Relaxed structures: KCuTiN2

The amount of Sr in KCuTiN2 was varied, by putting it in place of one K atom in cells of 30 and 20 atoms. In each cell the atoms and the lattice relaxed.

KCuTiN2 (P-4m2), relaxed in PBEsol (Quantum ESPRESSO):
{"group": "P-4m2", "cell": {"a": 3.55, "c": 6.134}, "sites": [["Cu", "1d", 0, 0, 0.5], ["K", "1a", 0, 0, 0], ["N", "2g", 0, 0.5, 0.6529], ["Ti", "1c", 0.5, 0.5, 0.5]]}

Sr substituting for K in KCuTiN2 (P-4m2), 16.7% Sr, relaxed in PBEsol (Quantum ESPRESSO):
30
Lattice="0 2.5209 7.5496 -6.0259 5.0287 0.0044 -6.0259 -5.0287 -0.0044" pbc="T T T"
Sr -12.05 0 0
Cu -9.08 0 0
K -6.025 0 0
Cu -2.977 0 0
Ti -3.008 2.519 0.029
N -10.072 1.262 1.228
N -8.007 3.765 1.229
N -8.136 -1.234 1.263
N -3.915 1.241 1.262
Ti -9.092 -0.004 2.523
Ti -2.95 0.006 2.507
Cu -9.05 2.517 2.484
Cu -3.011 2.513 2.534
K -6.036 -2.406 2.578
K -6.02 2.408 2.567
N -3.927 -1.234 3.744
N -8.17 1.26 3.775
N -2.052 1.26 3.775
N -3.927 3.755 3.805
Cu -3.011 0.008 5.016
K -6.02 0.113 4.983
Ti -9.092 2.525 5.027
Ti -2.95 2.515 5.043
K -6.036 4.927 4.972
Cu -9.05 0.004 5.066
N -8.007 -1.244 6.321
N -10.072 1.259 6.322
N -3.915 1.28 6.288
N -8.136 3.755 6.287
Ti -3.008 0.002 7.521

Sr substituting for K in KCuTiN2 (P-4m2), 25% Sr, relaxed in PBEsol (Quantum ESPRESSO):
20
Lattice="0 -5.0426 5.0426 0 -5.0415 -5.0415 5.9839 0.0006 -5.042" pbc="T T T"
N 3.899 -3.786 -6.297
Ti 2.992 -7.563 -5.029
Cu 2.972 -5.041 -5.041
N 3.899 -6.297 -3.786
N 2.005 -3.791 -3.791
N 3.979 -1.25 -3.791
Ti 2.992 -10.071 -2.52
K 0.014 -7.563 -2.52
Cu 2.992 -7.563 -2.52
K 5.969 -7.563 -2.52
Ti 2.992 -5.054 -2.52
Cu 2.992 -2.521 -2.521
N 2.085 -6.297 -1.254
N 3.979 -3.791 -1.25
N 2.005 -1.25 -1.25
Ti 2.992 -7.563 -0.012
K 0 -5.042 0.001
Cu 3.013 -5.042 0.001
Sr 0.001 0 0
N 2.085 -3.787 1.255
